Relaxed structures from a DFT study of these cases:
- a single Ir adatom on Mo(110)
- a 2-atom Ir cluster on Mo(110)
- a 3-atom Ir cluster on Mo(110)
- a 4-atom Ir cluster on Mo(110)
- a 5-atom Ir cluster on Mo(110)
- a 6-atom Ir cluster on Mo(110)

They can include metastable forms and reference structures, such as a clean host or a free molecule. Learned potentials proposed many of the starting structures, and made any amorphous part.

A slab (Ir2Mo96, net moment 1.1 μB), relaxed in PBEsol with the first 48 atoms held:
98
Lattice="10.8412 -7.6659 0 7.2275 10.2212 0 0 0 25.0901" pbc="T T F"
Mo 7.227 -5.111 1.991
Mo 9.938 -5.111 1.991
Mo 3.614 -2.555 1.991
Mo 6.324 -2.555 1.991
Mo 9.034 -2.555 1.991
Mo 11.745 -2.555 1.991
Mo 0 0 1.991
Mo 2.71 0 1.991
Mo 5.42 0 1.991
Mo 8.13 0 1.991
Mo 10.841 0 1.991
Mo 13.552 0 1.991
Mo 1.807 2.555 1.991
Mo 4.517 2.555 1.991
Mo 7.227 2.555 1.991
Mo 9.937 2.555 1.991
Mo 12.649 2.555 1.991
Mo 15.359 2.555 1.991
Mo 3.614 5.111 1.991
Mo 6.324 5.111 1.991
Mo 9.035 5.111 1.991
Mo 11.745 5.111 1.991
Mo 5.42 7.666 1.991
Mo 8.13 7.666 1.991
Mo 9.034 -6.388 4.205
Mo 5.42 -3.833 4.205
Mo 8.13 -3.833 4.205
Mo 10.841 -3.833 4.205
Mo 1.807 -1.277 4.205
Mo 4.517 -1.277 4.205
Mo 7.227 -1.278 4.205
Mo 9.938 -1.278 4.205
Mo 12.649 -1.277 4.205
Mo 0.903 1.277 4.205
Mo 3.614 1.277 4.205
Mo 6.324 1.277 4.205
Mo 9.034 1.277 4.205
Mo 11.745 1.277 4.205
Mo 14.455 1.277 4.205
Mo 2.71 3.833 4.205
Mo 5.42 3.833 4.205
Mo 8.13 3.833 4.205
Mo 10.841 3.833 4.205
Mo 13.552 3.833 4.205
Mo 4.517 6.388 4.205
Mo 7.227 6.388 4.205
Mo 9.938 6.388 4.205
Mo 6.324 8.944 4.205
Mo 10.839 -7.66 6.43
Mo 7.233 -5.111 6.43
Mo 9.953 -5.089 6.391
Mo 6.321 -2.561 6.421
Mo 11.745 -2.555 6.424
Mo 9.03 -2.549 6.423
Mo 2.706 -0.005 6.421
Mo 5.418 -0.004 6.419
Mo 8.127 0.003 6.419
Mo 10.834 0.002 6.423
Mo 13.536 -0.022 6.392
Mo 16.256 0.001 6.43
Mo 12.651 2.55 6.43
Mo 1.814 2.553 6.423
Mo 4.521 2.552 6.419
Mo 7.23 2.56 6.418
Mo 9.942 2.56 6.421
Mo 15.358 2.555 6.436
Mo 3.618 5.104 6.423
Mo 6.327 5.116 6.421
Mo 9.036 5.114 6.428
Mo 11.755 5.103 6.427
Mo 8.121 7.673 6.427
Mo 10.839 7.663 6.428
Mo 8.129 -3.81 8.542
Mo 10.849 -3.821 8.521
Mo 4.519 -1.275 8.541
Mo 7.217 -1.268 8.539
Mo 9.932 -1.274 8.541
Mo 12.64 -1.289 8.521
Mo 0.926 1.284 8.542
Mo 3.626 1.271 8.539
Mo 6.324 1.278 8.537
Mo 9.022 1.284 8.539
Mo 11.722 1.272 8.541
Mo 2.716 3.829 8.54
Mo 5.431 3.824 8.539
Mo 8.129 3.83 8.541
Mo 10.86 3.831 8.544
Mo 4.519 6.365 8.542
Mo 7.219 6.405 8.544
Mo 9.938 6.388 8.537
Mo 12.657 6.371 8.544
Mo 9.015 8.946 8.544
Mo 9.082 -6.32 8.57
Mo 14.407 1.211 8.571
Mo 17.137 1.298 8.636
Mo 13.581 3.812 8.636
Ir 15.366 2.551 10.377
Ir 15.401 2.531 12.647

A slab (Ir3Mo96), relaxed in r2SCAN+rVV10 with the first 48 atoms held:
99
Lattice="10.8887 -7.6995 0 7.2591 10.266 0 0 0 25.2" pbc="T T F"
Mo 7.259 -5.133 2
Mo 9.981 -5.133 2
Mo 3.63 -2.566 2
Mo 6.352 -2.566 2
Mo 9.074 -2.566 2
Mo 11.796 -2.566 2
Mo 0 0 2
Mo 2.722 0 2
Mo 5.444 0 2
Mo 8.166 0 2
Mo 10.889 0 2
Mo 13.611 0 2
Mo 1.815 2.566 2
Mo 4.537 2.566 2
Mo 7.259 2.566 2
Mo 9.981 2.566 2
Mo 12.704 2.566 2
Mo 15.426 2.566 2
Mo 3.63 5.133 2
Mo 6.352 5.133 2
Mo 9.074 5.133 2
Mo 11.796 5.133 2
Mo 5.444 7.7 2
Mo 8.166 7.7 2
Mo 9.074 -6.416 4.223
Mo 5.444 -3.85 4.223
Mo 8.166 -3.85 4.223
Mo 10.889 -3.85 4.223
Mo 1.815 -1.283 4.223
Mo 4.537 -1.283 4.223
Mo 7.259 -1.283 4.223
Mo 9.981 -1.283 4.223
Mo 12.704 -1.283 4.223
Mo 0.907 1.283 4.223
Mo 3.63 1.283 4.223
Mo 6.352 1.283 4.223
Mo 9.074 1.283 4.223
Mo 11.796 1.283 4.223
Mo 14.518 1.283 4.223
Mo 2.722 3.85 4.223
Mo 5.444 3.85 4.223
Mo 8.166 3.85 4.223
Mo 10.889 3.85 4.223
Mo 13.611 3.85 4.223
Mo 4.537 6.416 4.223
Mo 7.259 6.416 4.223
Mo 9.981 6.416 4.223
Mo 6.352 8.983 4.223
Mo 9.968 -5.136 6.449
Mo 12.689 -5.132 6.445
Mo 6.379 -2.551 6.421
Mo 9.088 -2.567 6.446
Mo 11.809 -2.564 6.449
Mo 3.659 -2.546 6.422
Mo 2.717 0.003 6.448
Mo 5.445 0 6.446
Mo 8.172 -0.002 6.448
Mo 7.231 2.547 6.422
Mo 4.509 2.552 6.421
Mo 9.955 2.555 6.425
Mo 8.194 7.711 6.426
Mo 10.895 0 6.46
Mo 13.625 0.001 6.471
Mo 12.683 2.572 6.473
Mo 15.411 2.565 6.472
Mo 18.141 2.566 6.46
Mo 3.641 5.131 6.46
Mo 6.356 5.128 6.475
Mo 9.074 5.133 6.482
Mo 11.792 5.138 6.475
Mo 14.507 5.135 6.46
Mo 5.465 7.694 6.473
Mo 11.783 -6.412 8.591
Mo 8.188 -3.857 8.602
Mo 10.888 -3.85 8.577
Mo 5.557 -3.769 8.636
Mo 13.588 -3.844 8.604
Mo 1.834 -1.273 8.573
Mo 4.558 -1.256 8.562
Mo 7.295 -1.287 8.572
Mo 9.992 -1.287 8.59
Mo 12.738 -1.29 8.584
Mo 3.593 1.288 8.571
Mo 6.331 1.258 8.561
Mo 9.056 1.274 8.573
Mo 11.778 1.304 8.593
Mo 14.518 1.282 8.59
Mo 5.33 3.771 8.637
Mo 16.299 3.855 8.584
Mo 6.369 8.961 8.594
Mo 8.056 3.728 8.652
Mo 10.763 3.783 8.687
Mo 13.551 3.878 8.688
Mo 4.595 6.385 8.685
Mo 7.382 6.487 8.687
Mo 10.092 6.541 8.654
Ir 6.379 5.039 10.417
Ir 9.093 5.125 10.427
Ir 11.805 5.208 10.422

A slab (Ir3Mo96, net moment 0.7 μB), relaxed in r2SCAN+rVV10 with the first 48 atoms held:
99
Lattice="10.8887 -7.6995 0 7.2591 10.266 0 0 0 25.2" pbc="T T F"
Mo 7.259 -5.133 2
Mo 9.981 -5.133 2
Mo 3.63 -2.566 2
Mo 6.352 -2.566 2
Mo 9.074 -2.566 2
Mo 11.796 -2.566 2
Mo 0 0 2
Mo 2.722 0 2
Mo 5.444 0 2
Mo 8.166 0 2
Mo 10.889 0 2
Mo 13.611 0 2
Mo 1.815 2.566 2
Mo 4.537 2.566 2
Mo 7.259 2.566 2
Mo 9.981 2.566 2
Mo 12.704 2.566 2
Mo 15.426 2.566 2
Mo 3.63 5.133 2
Mo 6.352 5.133 2
Mo 9.074 5.133 2
Mo 11.796 5.133 2
Mo 5.444 7.7 2
Mo 8.166 7.7 2
Mo 9.074 -6.416 4.223
Mo 5.444 -3.85 4.223
Mo 8.166 -3.85 4.223
Mo 10.889 -3.85 4.223
Mo 1.815 -1.283 4.223
Mo 4.537 -1.283 4.223
Mo 7.259 -1.283 4.223
Mo 9.981 -1.283 4.223
Mo 12.704 -1.283 4.223
Mo 0.907 1.283 4.223
Mo 3.63 1.283 4.223
Mo 6.352 1.283 4.223
Mo 9.074 1.283 4.223
Mo 11.796 1.283 4.223
Mo 14.518 1.283 4.223
Mo 2.722 3.85 4.223
Mo 5.444 3.85 4.223
Mo 8.166 3.85 4.223
Mo 10.889 3.85 4.223
Mo 13.611 3.85 4.223
Mo 4.537 6.416 4.223
Mo 7.259 6.416 4.223
Mo 9.981 6.416 4.223
Mo 6.352 8.983 4.223
Mo 2.704 -0.026 6.425
Mo 4.555 2.592 6.425
Mo 12.704 2.566 6.445
Mo 6.366 5.152 6.426
Mo 8.153 7.68 6.426
Mo 7.264 -5.126 6.456
Mo 9.998 -5.135 6.456
Mo 6.344 -2.551 6.457
Mo 9.074 -2.567 6.474
Mo 11.803 -2.581 6.455
Mo 14.52 -2.559 6.456
Mo 5.432 0.009 6.474
Mo 8.15 0.002 6.457
Mo 10.884 -0.007 6.456
Mo 13.603 -0.003 6.451
Mo 16.321 0.009 6.454
Mo 1.827 2.558 6.473
Mo 7.266 2.57 6.456
Mo 9.981 2.558 6.451
Mo 15.426 2.574 6.451
Mo 18.141 2.562 6.456
Mo 9.086 5.124 6.454
Mo 11.804 5.136 6.451
Mo 10.887 7.692 6.456
Mo 7.26 6.416 8.54
Mo 9.086 -6.409 8.584
Mo 10.935 -3.882 8.597
Mo 5.446 -3.836 8.584
Mo 8.168 -3.85 8.583
Mo 9.982 -1.285 8.583
Mo 12.701 -1.297 8.584
Mo 7.212 -1.25 8.596
Mo 15.41 -1.247 8.595
Mo 9.062 1.277 8.584
Mo 11.792 1.278 8.582
Mo 14.493 1.301 8.589
Mo 17.201 1.286 8.595
Mo 8.206 3.847 8.595
Mo 10.915 3.831 8.588
Mo 13.615 3.855 8.582
Mo 5.527 3.965 8.58
Mo 9.997 6.38 8.596
Mo 8.993 8.867 8.58
Mo 4.492 -1.298 8.673
Mo 0.907 1.238 8.671
Mo 3.631 1.282 8.65
Mo 6.35 1.331 8.673
Mo 2.765 3.865 8.671
Ir 2.653 -0.081 10.415
Ir 4.591 2.658 10.415
Ir 3.607 1.299 12.096

A slab (Ir3Mo96), relaxed in RPBE with the first 48 atoms held:
99
Lattice="10.9981 -7.7769 0 7.3321 10.3691 0 0 0 25.4533" pbc="T T F"
Mo 7.332 -5.185 2.02
Mo 10.081 -5.185 2.02
Mo 3.667 -2.592 2.02
Mo 6.416 -2.592 2.02
Mo 9.165 -2.592 2.02
Mo 11.915 -2.592 2.02
Mo 0 0 2.02
Mo 2.749 0 2.02
Mo 5.499 0 2.02
Mo 8.248 0 2.02
Mo 10.998 0 2.02
Mo 13.748 0 2.02
Mo 1.833 2.592 2.02
Mo 4.583 2.592 2.02
Mo 7.332 2.592 2.02
Mo 10.081 2.592 2.02
Mo 12.832 2.592 2.02
Mo 15.581 2.592 2.02
Mo 3.667 5.185 2.02
Mo 6.416 5.185 2.02
Mo 9.165 5.185 2.02
Mo 11.915 5.185 2.02
Mo 5.499 7.777 2.02
Mo 8.248 7.777 2.02
Mo 9.165 -6.481 4.265
Mo 5.499 -3.889 4.265
Mo 8.248 -3.889 4.265
Mo 10.998 -3.889 4.265
Mo 1.833 -1.296 4.265
Mo 4.583 -1.296 4.265
Mo 7.332 -1.296 4.265
Mo 10.081 -1.296 4.265
Mo 12.832 -1.296 4.265
Mo 0.916 1.296 4.265
Mo 3.667 1.296 4.265
Mo 6.416 1.296 4.265
Mo 9.165 1.296 4.265
Mo 11.915 1.296 4.265
Mo 14.664 1.296 4.265
Mo 2.749 3.889 4.265
Mo 5.499 3.889 4.265
Mo 8.248 3.889 4.265
Mo 10.998 3.889 4.265
Mo 13.748 3.889 4.265
Mo 4.583 6.48 4.265
Mo 7.332 6.48 4.265
Mo 10.081 6.48 4.265
Mo 6.416 9.073 4.265
Mo 10.068 -5.188 6.513
Mo 12.815 -5.185 6.51
Mo 3.698 -2.573 6.485
Mo 6.445 -2.575 6.482
Mo 9.181 -2.591 6.51
Mo 11.929 -2.589 6.514
Mo 2.745 0.001 6.512
Mo 5.499 0 6.508
Mo 8.254 -0.001 6.512
Mo 11.005 0.002 6.525
Mo 13.764 0.001 6.538
Mo 4.553 2.575 6.481
Mo 7.301 2.574 6.485
Mo 10.051 2.583 6.491
Mo 12.808 2.6 6.54
Mo 15.565 2.591 6.537
Mo 18.324 2.59 6.525
Mo 3.679 5.182 6.525
Mo 6.42 5.179 6.545
Mo 11.911 5.191 6.545
Mo 14.651 5.187 6.525
Mo 5.523 7.769 6.54
Mo 8.28 7.786 6.492
Mo 9.165 5.185 6.554
Mo 1.856 -1.29 8.648
Mo 4.606 -1.272 8.637
Mo 7.366 -1.3 8.645
Mo 3.633 1.301 8.644
Mo 6.392 1.273 8.636
Mo 9.143 1.29 8.647
Mo 11.901 -6.476 8.665
Mo 8.273 -3.894 8.679
Mo 10.998 -3.888 8.657
Mo 13.722 -3.883 8.68
Mo 5.618 -3.803 8.722
Mo 10.095 -1.301 8.666
Mo 12.866 -1.303 8.661
Mo 11.896 1.318 8.669
Mo 14.664 1.296 8.669
Mo 5.378 3.805 8.722
Mo 8.128 3.768 8.743
Mo 16.462 3.895 8.66
Mo 10.204 6.603 8.745
Mo 6.435 9.051 8.67
Mo 10.865 3.82 8.78
Mo 13.685 3.914 8.766
Mo 4.646 6.451 8.765
Mo 7.466 6.55 8.781
Ir 6.416 5.098 10.529
Ir 9.173 5.181 10.538
Ir 11.93 5.262 10.529

A slab (Ir3Mo96), relaxed in PBEsol with the first 48 atoms held:
99
Lattice="10.8412 -7.6659 0 7.2275 10.2212 0 0 0 25.0901" pbc="T T F"
Mo 7.227 -5.111 1.991
Mo 9.938 -5.111 1.991
Mo 3.614 -2.555 1.991
Mo 6.324 -2.555 1.991
Mo 9.034 -2.555 1.991
Mo 11.745 -2.555 1.991
Mo 0 0 1.991
Mo 2.71 0 1.991
Mo 5.42 0 1.991
Mo 8.13 0 1.991
Mo 10.841 0 1.991
Mo 13.552 0 1.991
Mo 1.807 2.555 1.991
Mo 4.517 2.555 1.991
Mo 7.227 2.555 1.991
Mo 9.937 2.555 1.991
Mo 12.649 2.555 1.991
Mo 15.359 2.555 1.991
Mo 3.614 5.111 1.991
Mo 6.324 5.111 1.991
Mo 9.035 5.111 1.991
Mo 11.745 5.111 1.991
Mo 5.42 7.666 1.991
Mo 8.13 7.666 1.991
Mo 9.034 -6.388 4.205
Mo 5.42 -3.833 4.205
Mo 8.13 -3.833 4.205
Mo 10.841 -3.833 4.205
Mo 1.807 -1.277 4.205
Mo 4.517 -1.277 4.205
Mo 7.227 -1.278 4.205
Mo 9.938 -1.278 4.205
Mo 12.649 -1.277 4.205
Mo 0.903 1.277 4.205
Mo 3.614 1.277 4.205
Mo 6.324 1.277 4.205
Mo 9.034 1.277 4.205
Mo 11.745 1.277 4.205
Mo 14.455 1.277 4.205
Mo 2.71 3.833 4.205
Mo 5.42 3.833 4.205
Mo 8.13 3.833 4.205
Mo 10.841 3.833 4.205
Mo 13.552 3.833 4.205
Mo 4.517 6.388 4.205
Mo 7.227 6.388 4.205
Mo 9.938 6.388 4.205
Mo 6.324 8.944 4.205
Mo 9.924 -5.114 6.415
Mo 12.632 -5.111 6.413
Mo 9.05 -2.555 6.413
Mo 11.758 -2.551 6.414
Mo 3.643 -2.537 6.39
Mo 6.352 -2.54 6.389
Mo 2.704 0.001 6.414
Mo 5.42 0 6.411
Mo 8.136 -0.002 6.414
Mo 10.849 0.002 6.427
Mo 13.568 0.001 6.439
Mo 4.489 2.54 6.389
Mo 7.197 2.537 6.39
Mo 9.909 2.546 6.397
Mo 12.626 2.563 6.443
Mo 15.342 2.554 6.439
Mo 18.06 2.553 6.427
Mo 3.626 5.109 6.428
Mo 11.741 5.117 6.45
Mo 14.443 5.112 6.428
Mo 5.443 7.658 6.443
Mo 8.159 7.675 6.397
Mo 6.328 5.104 6.45
Mo 9.034 5.11 6.457
Mo 11.727 -6.384 8.544
Mo 10.842 -3.833 8.535
Mo 1.825 -1.262 8.527
Mo 7.263 -1.281 8.524
Mo 9.956 -1.283 8.544
Mo 12.681 -1.281 8.538
Mo 4.541 -1.248 8.519
Mo 6.3 1.248 8.52
Mo 3.576 1.28 8.524
Mo 9.015 1.261 8.527
Mo 14.454 1.279 8.548
Mo 16.229 3.837 8.538
Mo 8.165 -3.841 8.56
Mo 13.517 -3.826 8.56
Mo 5.555 -3.735 8.597
Mo 11.732 1.292 8.552
Mo 5.285 3.734 8.597
Mo 7.985 3.705 8.616
Mo 10.693 3.752 8.649
Mo 13.477 3.865 8.639
Mo 4.594 6.354 8.641
Mo 7.377 6.465 8.649
Mo 10.082 6.513 8.615
Mo 6.336 8.929 8.551
Ir 6.33 5.026 10.358
Ir 9.029 5.112 10.369
Ir 11.729 5.197 10.355

A slab (Ir3Mo96), relaxed in RPBE with the first 48 atoms held:
99
Lattice="10.9981 -7.7769 0 7.3321 10.3691 0 0 0 25.4533" pbc="T T F"
Mo 7.332 -5.185 2.02
Mo 10.081 -5.185 2.02
Mo 3.667 -2.592 2.02
Mo 6.416 -2.592 2.02
Mo 9.165 -2.592 2.02
Mo 11.915 -2.592 2.02
Mo 0 0 2.02
Mo 2.749 0 2.02
Mo 5.499 0 2.02
Mo 8.248 0 2.02
Mo 10.998 0 2.02
Mo 13.748 0 2.02
Mo 1.833 2.592 2.02
Mo 4.583 2.592 2.02
Mo 7.332 2.592 2.02
Mo 10.081 2.592 2.02
Mo 12.832 2.592 2.02
Mo 15.581 2.592 2.02
Mo 3.667 5.185 2.02
Mo 6.416 5.185 2.02
Mo 9.165 5.185 2.02
Mo 11.915 5.185 2.02
Mo 5.499 7.777 2.02
Mo 8.248 7.777 2.02
Mo 9.165 -6.481 4.265
Mo 5.499 -3.889 4.265
Mo 8.248 -3.889 4.265
Mo 10.998 -3.889 4.265
Mo 1.833 -1.296 4.265
Mo 4.583 -1.296 4.265
Mo 7.332 -1.296 4.265
Mo 10.081 -1.296 4.265
Mo 12.832 -1.296 4.265
Mo 0.916 1.296 4.265
Mo 3.667 1.296 4.265
Mo 6.416 1.296 4.265
Mo 9.165 1.296 4.265
Mo 11.915 1.296 4.265
Mo 14.664 1.296 4.265
Mo 2.749 3.889 4.265
Mo 5.499 3.889 4.265
Mo 8.248 3.889 4.265
Mo 10.998 3.889 4.265
Mo 13.748 3.889 4.265
Mo 4.583 6.48 4.265
Mo 7.332 6.48 4.265
Mo 10.081 6.48 4.265
Mo 6.416 9.073 4.265
Mo 7.337 -5.177 6.523
Mo 10.101 -5.187 6.523
Mo 6.407 -2.575 6.523
Mo 9.165 -2.592 6.54
Mo 11.924 -2.61 6.523
Mo 2.729 -0.028 6.489
Mo 5.483 0.011 6.542
Mo 8.229 0.003 6.523
Mo 10.993 -0.008 6.523
Mo 13.74 -0.004 6.516
Mo 16.484 0.009 6.518
Mo 1.849 2.581 6.541
Mo 4.602 2.62 6.489
Mo 7.337 2.598 6.522
Mo 10.081 2.584 6.516
Mo 12.831 2.592 6.511
Mo 15.581 2.601 6.516
Mo 3.67 5.191 6.523
Mo 6.43 5.205 6.491
Mo 9.178 5.175 6.517
Mo 11.922 5.188 6.516
Mo 8.234 7.756 6.491
Mo 10.994 7.77 6.522
Mo 7.327 10.363 6.523
Mo 7.332 6.48 8.615
Mo 9.179 -6.477 8.662
Mo 5.498 -3.873 8.662
Mo 8.248 -3.889 8.659
Mo 11.046 -3.923 8.671
Mo 7.283 -1.262 8.671
Mo 10.082 -1.295 8.659
Mo 12.832 -1.311 8.662
Mo 15.566 -1.26 8.671
Mo 3.666 1.296 8.74
Mo 9.15 1.292 8.662
Mo 11.911 1.291 8.659
Mo 14.638 1.314 8.667
Mo 17.374 1.298 8.671
Mo 8.288 3.887 8.671
Mo 11.024 3.87 8.667
Mo 13.751 3.894 8.659
Mo 5.578 3.999 8.675
Mo 10.096 6.444 8.671
Mo 9.087 8.962 8.675
Mo 4.534 -1.314 8.753
Mo 0.915 1.244 8.754
Mo 6.416 1.348 8.753
Mo 2.798 3.906 8.754
Ir 2.696 -0.074 10.533
Ir 4.634 2.666 10.533
Ir 3.664 1.297 12.265

A slab (Ir3Mo96), relaxed in PBEsol with the first 48 atoms held:
99
Lattice="10.8412 -7.6659 0 7.2275 10.2212 0 0 0 25.0901" pbc="T T F"
Mo 7.227 -5.111 1.991
Mo 9.938 -5.111 1.991
Mo 3.614 -2.555 1.991
Mo 6.324 -2.555 1.991
Mo 9.034 -2.555 1.991
Mo 11.745 -2.555 1.991
Mo 0 0 1.991
Mo 2.71 0 1.991
Mo 5.42 0 1.991
Mo 8.13 0 1.991
Mo 10.841 0 1.991
Mo 13.552 0 1.991
Mo 1.807 2.555 1.991
Mo 4.517 2.555 1.991
Mo 7.227 2.555 1.991
Mo 9.937 2.555 1.991
Mo 12.649 2.555 1.991
Mo 15.359 2.555 1.991
Mo 3.614 5.111 1.991
Mo 6.324 5.111 1.991
Mo 9.035 5.111 1.991
Mo 11.745 5.111 1.991
Mo 5.42 7.666 1.991
Mo 8.13 7.666 1.991
Mo 9.034 -6.388 4.205
Mo 5.42 -3.833 4.205
Mo 8.13 -3.833 4.205
Mo 10.841 -3.833 4.205
Mo 1.807 -1.277 4.205
Mo 4.517 -1.277 4.205
Mo 7.227 -1.278 4.205
Mo 9.938 -1.278 4.205
Mo 12.649 -1.277 4.205
Mo 0.903 1.277 4.205
Mo 3.614 1.277 4.205
Mo 6.324 1.277 4.205
Mo 9.034 1.277 4.205
Mo 11.745 1.277 4.205
Mo 14.455 1.277 4.205
Mo 2.71 3.833 4.205
Mo 5.42 3.833 4.205
Mo 8.13 3.833 4.205
Mo 10.841 3.833 4.205
Mo 13.552 3.833 4.205
Mo 4.517 6.388 4.205
Mo 7.227 6.388 4.205
Mo 9.938 6.388 4.205
Mo 6.324 8.944 4.205
Mo 7.232 -5.103 6.425
Mo 9.955 -5.112 6.425
Mo 9.034 -2.555 6.441
Mo 11.752 -2.572 6.425
Mo 6.316 -2.539 6.426
Mo 14.456 -2.547 6.425
Mo 2.691 -0.027 6.394
Mo 5.408 0.009 6.444
Mo 8.113 0.002 6.426
Mo 10.836 -0.007 6.425
Mo 13.544 -0.003 6.419
Mo 16.25 0.009 6.421
Mo 1.82 2.546 6.444
Mo 9.938 2.547 6.419
Mo 4.536 2.582 6.394
Mo 7.235 2.558 6.425
Mo 12.648 2.555 6.414
Mo 15.359 2.564 6.419
Mo 18.061 2.552 6.425
Mo 6.337 5.129 6.396
Mo 9.047 5.102 6.422
Mo 11.753 5.114 6.419
Mo 8.118 7.648 6.396
Mo 10.841 7.658 6.425
Mo 9.049 -6.383 8.541
Mo 5.42 -3.818 8.541
Mo 8.132 -3.832 8.536
Mo 9.937 -1.279 8.536
Mo 12.648 -1.293 8.541
Mo 9.02 1.273 8.54
Mo 11.74 1.271 8.536
Mo 14.43 1.295 8.543
Mo 10.866 3.815 8.543
Mo 13.556 3.839 8.536
Mo 5.505 3.952 8.538
Mo 7.228 6.388 8.498
Mo 8.95 8.824 8.538
Mo 10.887 -3.865 8.552
Mo 4.467 -1.296 8.634
Mo 7.181 -1.245 8.55
Mo 15.341 -1.238 8.55
Mo 0.902 1.226 8.631
Mo 3.616 1.276 8.599
Mo 6.324 1.331 8.633
Mo 17.122 1.281 8.55
Mo 8.175 3.829 8.551
Mo 2.758 3.851 8.631
Mo 9.956 6.348 8.551
Ir 2.646 -0.078 10.366
Ir 4.569 2.642 10.366
Ir 3.594 1.292 12.049

A slab (Ir4Mo96), relaxed in r2SCAN+rVV10 with the first 48 atoms held:
100
Lattice="10.8887 -7.6995 0 7.2591 10.266 0 0 0 25.2" pbc="T T F"
Mo 7.259 -5.133 2
Mo 9.981 -5.133 2
Mo 3.63 -2.566 2
Mo 6.352 -2.566 2
Mo 9.074 -2.566 2
Mo 11.796 -2.566 2
Mo 0 0 2
Mo 2.722 0 2
Mo 5.444 0 2
Mo 8.166 0 2
Mo 10.889 0 2
Mo 13.611 0 2
Mo 1.815 2.566 2
Mo 4.537 2.566 2
Mo 7.259 2.566 2
Mo 9.981 2.566 2
Mo 12.704 2.566 2
Mo 15.426 2.566 2
Mo 3.63 5.133 2
Mo 6.352 5.133 2
Mo 9.074 5.133 2
Mo 11.796 5.133 2
Mo 5.444 7.7 2
Mo 8.166 7.7 2
Mo 9.074 -6.416 4.223
Mo 5.444 -3.85 4.223
Mo 8.166 -3.85 4.223
Mo 10.889 -3.85 4.223
Mo 1.815 -1.283 4.223
Mo 4.537 -1.283 4.223
Mo 7.259 -1.283 4.223
Mo 9.981 -1.283 4.223
Mo 12.704 -1.283 4.223
Mo 0.907 1.283 4.223
Mo 3.63 1.283 4.223
Mo 6.352 1.283 4.223
Mo 9.074 1.283 4.223
Mo 11.796 1.283 4.223
Mo 14.518 1.283 4.223
Mo 2.722 3.85 4.223
Mo 5.444 3.85 4.223
Mo 8.166 3.85 4.223
Mo 10.889 3.85 4.223
Mo 13.611 3.85 4.223
Mo 4.537 6.416 4.223
Mo 7.259 6.416 4.223
Mo 9.981 6.416 4.223
Mo 6.352 8.983 4.223
Mo 2.722 -0.037 6.423
Mo 8.166 0.035 6.439
Mo 16.342 0.035 6.417
Mo 1.815 2.531 6.439
Mo 12.707 2.547 6.449
Mo 7.26 2.604 6.423
Mo 15.422 2.586 6.449
Mo 9.073 5.129 6.446
Mo 11.787 5.098 6.416
Mo 6.354 5.168 6.419
Mo 8.167 7.703 6.445
Mo 10.886 7.664 6.419
Mo 10.888 -7.694 6.457
Mo 7.249 -5.119 6.455
Mo 9.969 -5.118 6.469
Mo 6.35 -2.563 6.474
Mo 11.8 -2.586 6.47
Mo 9.07 -2.547 6.47
Mo 5.444 0.006 6.484
Mo 10.901 -0.015 6.469
Mo 13.62 -0.013 6.455
Mo 4.537 2.561 6.483
Mo 9.982 2.561 6.457
Mo 3.631 5.129 6.474
Mo 9.057 -6.382 8.583
Mo 10.883 -3.85 8.598
Mo 9.987 -1.283 8.598
Mo 15.465 -1.15 8.636
Mo 11.812 1.248 8.584
Mo 0.915 1.261 8.575
Mo 9.066 1.305 8.575
Mo 14.528 1.297 8.597
Mo 17.231 1.312 8.573
Mo 10.898 3.821 8.573
Mo 13.6 3.836 8.598
Mo 8.162 3.885 8.57
Mo 12.663 6.283 8.636
Mo 9.977 6.374 8.566
Mo 7.264 6.459 8.565
Mo 9.079 8.948 8.57
Mo 8.113 -3.78 8.687
Mo 4.485 -1.444 8.655
Mo 12.758 -1.353 8.686
Mo 7.293 -1.153 8.684
Mo 3.589 1.108 8.68
Mo 6.391 1.458 8.68
Mo 2.688 3.719 8.683
Mo 5.496 4.01 8.654
Ir 6.299 -2.604 10.428
Ir 5.456 0.003 10.428
Ir 4.526 2.564 10.428
Ir 3.681 5.171 10.428
